Relaxed structures: AlP/Al0.4375Ga0.5625As0.9375Sb0.0625 on GaAs(001)

Each layer is strained to the substrate's lattice, and an alloy is one quasirandom cell.

A superlattice of the two layers (Al36As23Ga12P24Sb), relaxed in r2SCAN:
96
Lattice="7.9917 0 0 0 7.9917 0 0 0 32.9664" pbc="T T T"
Al 0 0.001 0.637
Al 0 3.997 0.639
Al 3.996 4.007 0.658
Al 3.996 7.981 0.658
P 1.993 4.002 1.969
P 5.999 4.002 1.969
P 1.993 7.986 1.969
P 5.999 7.986 1.968
Al 1.996 1.998 3.285
Al 5.995 1.998 3.285
Al 1.993 5.994 3.294
Al 5.998 5.994 3.294
P 0 1.998 4.606
P 3.996 1.998 4.603
P 0 5.994 4.615
P 3.996 5.994 4.607
Al 0 0.002 5.928
Al 3.996 0.001 5.925
Al 0 3.994 5.929
Al 3.996 3.995 5.925
P 1.999 0.001 7.245
P 5.993 0.001 7.245
P 1.999 3.995 7.245
P 5.993 3.995 7.246
Al 1.998 1.998 8.565
Al 5.993 1.998 8.565
Al 1.998 5.994 8.564
Al 5.994 5.994 8.564
P 0 1.997 9.883
P 3.996 1.998 9.884
P 0 5.994 9.883
P 3.996 5.994 9.883
Al 0 0 11.204
Al 3.996 0 11.202
Al 0 3.995 11.202
Al 3.996 3.996 11.202
P 2 0.001 12.521
P 5.992 0.001 12.521
P 1.999 3.994 12.52
P 5.993 3.994 12.52
Al 2 1.999 13.84
Al 5.992 1.999 13.84
Al 1.999 5.992 13.837
Al 5.993 5.992 13.837
P 0 5.995 15.15
P 0 1.997 15.159
P 3.996 1.997 15.161
P 3.996 5.993 15.155
Al 0 4.003 16.469
Ga 3.996 3.999 16.486
Al 0 7.985 16.475
Al 3.996 7.986 16.483
As 1.99 3.996 17.897
As 6.002 3.996 17.896
As 1.994 7.99 17.895
As 5.998 7.991 17.894
Al 1.988 1.997 19.31
Al 6.003 1.997 19.31
Ga 1.998 5.992 19.32
Ga 5.994 5.992 19.319
As 0 1.996 20.742
As 3.996 1.997 20.696
As 3.997 5.994 20.741
As 7.99 5.997 20.747
Ga 3.997 0.023 22.136
Ga 3.996 3.973 22.131
Al 0.002 0.003 22.17
Ga 0.001 3.998 22.166
As 2.016 0.021 23.571
As 5.977 0.018 23.569
As 2.018 3.974 23.569
As 5.974 3.977 23.568
Ga 2.082 5.992 24.945
Ga 5.905 5.992 24.948
Al 2.007 1.999 25.03
Ga 5.986 1.999 25.029
As 0.004 1.998 26.458
As 3.994 1.996 26.464
As 3.994 5.999 26.455
Sb 7.99 5.994 26.462
Al 3.998 0.002 27.894
Ga 3.997 3.998 27.886
Al 7.99 0.1 27.984
Al 7.99 3.896 27.98
As 2.023 0.024 29.354
As 5.969 0.022 29.357
As 2.02 3.973 29.355
As 5.971 3.974 29.357
Al 2.027 1.998 30.8
Al 5.965 1.998 30.801
Ga 2 5.993 30.755
Ga 5.992 5.993 30.757
As 0 2 32.185
As 3.995 1.998 32.239
As 0 5.994 32.181
As 3.995 5.994 32.189
